Relaxed surfaces of Ti2Ge3Si (Pmma)

Miller indices refer to the conventional cell with roughly a = 3.6 Å, b = 3.6 Å, c = 14.1 Å. A slab's termination, or an adsorbate's site, needn't be the most stable one. Unless it was free, the lattice is the bulk crystal's, which may come from another functional.

A (001) slab (6 Ge, 2 Si and 4 Ti atoms), relaxed in PBEsol:
12
Lattice="3.5972 0 0 0 3.6329 0 0 0 26.9093" pbc="T T F"
Ge 1.799 0.908 7.383
Ti 0 2.725 7.97
Si 1.799 2.725 9.947
Ge 0 0.908 9.96
Ti 1.799 0.908 11.987
Ge 0 2.725 12.557
Ge 0 0.908 14.352
Ti 1.799 2.725 14.923
Ge 0 2.725 16.949
Si 1.799 0.908 16.962
Ti 0 0.908 18.94
Ge 1.799 2.725 19.526

A (113) slab (30 Ge, 10 Si and 20 Ti atoms), relaxed in PBEsol:
60
Lattice="5.1125 0 0 2.4804 15.9583 0 0 0 23.9766" pbc="T T F"
Ge 0.582 1.715 7.207
Ge 4.404 9.687 7.21
Ge 1.891 4.625 7.329
Ge 3.178 12.602 7.342
Ge 5.785 7.565 7.369
Si 5.752 12.641 7.445
Ge 4.447 15.55 7.373
Si 4.436 4.667 7.454
Ti 3.239 7.074 7.547
Ti 7.007 15.054 7.551
Ti 3.169 2.182 7.756
Ti 1.879 10.163 7.76
Ge 3.195 0.381 9.579
Ti 5.762 5.802 9.642
Ge 1.886 8.359 9.579
Ti 4.445 13.784 9.641
Si 1.918 3.412 9.676
Ge 4.492 3.381 9.701
Si 3.174 11.383 9.671
Ge 5.712 11.371 9.708
Ti 0.674 0.974 9.872
Ge 3.204 6.183 9.879
Ti 4.477 8.953 9.875
Ge 7.006 14.161 9.88
Ti 3.208 4.532 11.859
Ge 4.458 7.234 11.86
Ti 7.001 12.511 11.859
Ge 3.146 15.215 11.86
Ge 1.933 2.137 11.984
Si 4.488 2.16 11.994
Ge 3.18 10.136 11.992
Si 5.737 10.113 11.983
Ge 5.767 5.039 12.117
Ti 1.904 7.741 12.118
Ge 4.447 13.017 12.116
Ti 5.704 15.721 12.117
Ti 0.636 3.32 14.102
Ge 1.908 6.091 14.098
Ti 4.438 11.299 14.105
Ge 5.7 14.07 14.096
Si 1.938 0.891 14.306
Ge 4.513 0.903 14.268
Ti 4.463 6.471 14.335
Si 3.194 8.861 14.301
Ge 5.733 8.893 14.276
Ti 3.148 14.448 14.336
Ge 3.227 3.914 14.398
Ge 1.918 11.892 14.397
Ti 3.233 2.11 16.216
Ti 1.944 10.091 16.22
Ti 1.873 5.2 16.429
Ti 5.699 13.178 16.425
Si 5.789 7.607 16.522
Si 6.954 15.591 16.532
Ge 4.44 4.708 16.608
Ge 3.222 7.648 16.648
Ge 3.146 12.681 16.603
Ge 4.415 15.63 16.635
Ge 0.708 2.586 16.767
Ge 4.53 10.558 16.769

A (112) slab (30 Ge, 10 Si and 20 Ti atoms), relaxed in PBEsol:
60
Lattice="5.1125 0 0 -0.0506 14.8995 0 0 0 26.5237" pbc="T T F"
Ge 3.106 8.088 7.493
Ti 0.594 7.56 7.602
Ge 4.395 5.217 7.752
Si 1.843 5.253 7.84
Ge 3.097 2.355 8.028
Ge 4.485 0.289 8.485
Ti 0.578 2.874 8.51
Ti 1.875 14.723 8.733
Ge 3.173 12.289 8.874
Si 0.623 12.335 8.958
Ge 4.462 9.53 9.057
Ti 1.908 9.887 9.559
Ti 3.14 6.723 9.866
Ge 0.548 7.271 10.048
Si 4.436 4.395 10.222
Ge 1.888 4.374 10.252
Ge 0.598 1.382 10.572
Ti 3.19 2.02 10.768
Ti 4.445 13.776 10.977
Ge 1.896 14.205 11.17
Ge 0.605 11.418 11.381
Si 3.165 11.421 11.354
Ge 1.914 8.513 11.748
Ti 4.456 9.083 11.899
Ti 0.623 5.834 12.212
Ge 3.167 6.35 12.4
Si 1.902 3.497 12.691
Ge 4.453 3.483 12.685
Ge 3.194 0.627 12.987
Ti 0.641 1.171 13.178
Ti 1.89 12.851 13.346
Ge 4.45 13.395 13.537
Si 0.629 10.526 13.833
Ge 3.19 10.539 13.839
Ge 4.476 7.673 14.123
Ti 1.908 8.188 14.312
Ti 3.187 4.94 14.625
Ge 0.617 5.509 14.776
Ge 1.926 2.605 15.143
Si 4.479 2.601 15.17
Ge 0.585 14.717 15.354
Ti 3.199 0.247 15.547
Ti 4.453 12.003 15.755
Ge 1.933 12.641 15.952
Ge 0.643 9.648 16.272
Si 3.208 9.628 16.302
Ge 1.983 6.752 16.475
Ti 4.504 7.3 16.658
Ti 0.623 4.135 16.965
Ge 3.182 4.492 17.467
Si 1.908 1.688 17.565
Ge 4.471 1.734 17.65
Ti 0.606 14.199 17.79
Ti 1.953 11.149 18.014
Ge 3.159 13.734 18.039
Ge 4.547 11.668 18.495
Si 0.688 8.77 18.684
Ge 3.248 8.806 18.772
Ti 1.937 6.463 18.922
Ge 4.537 5.935 19.03
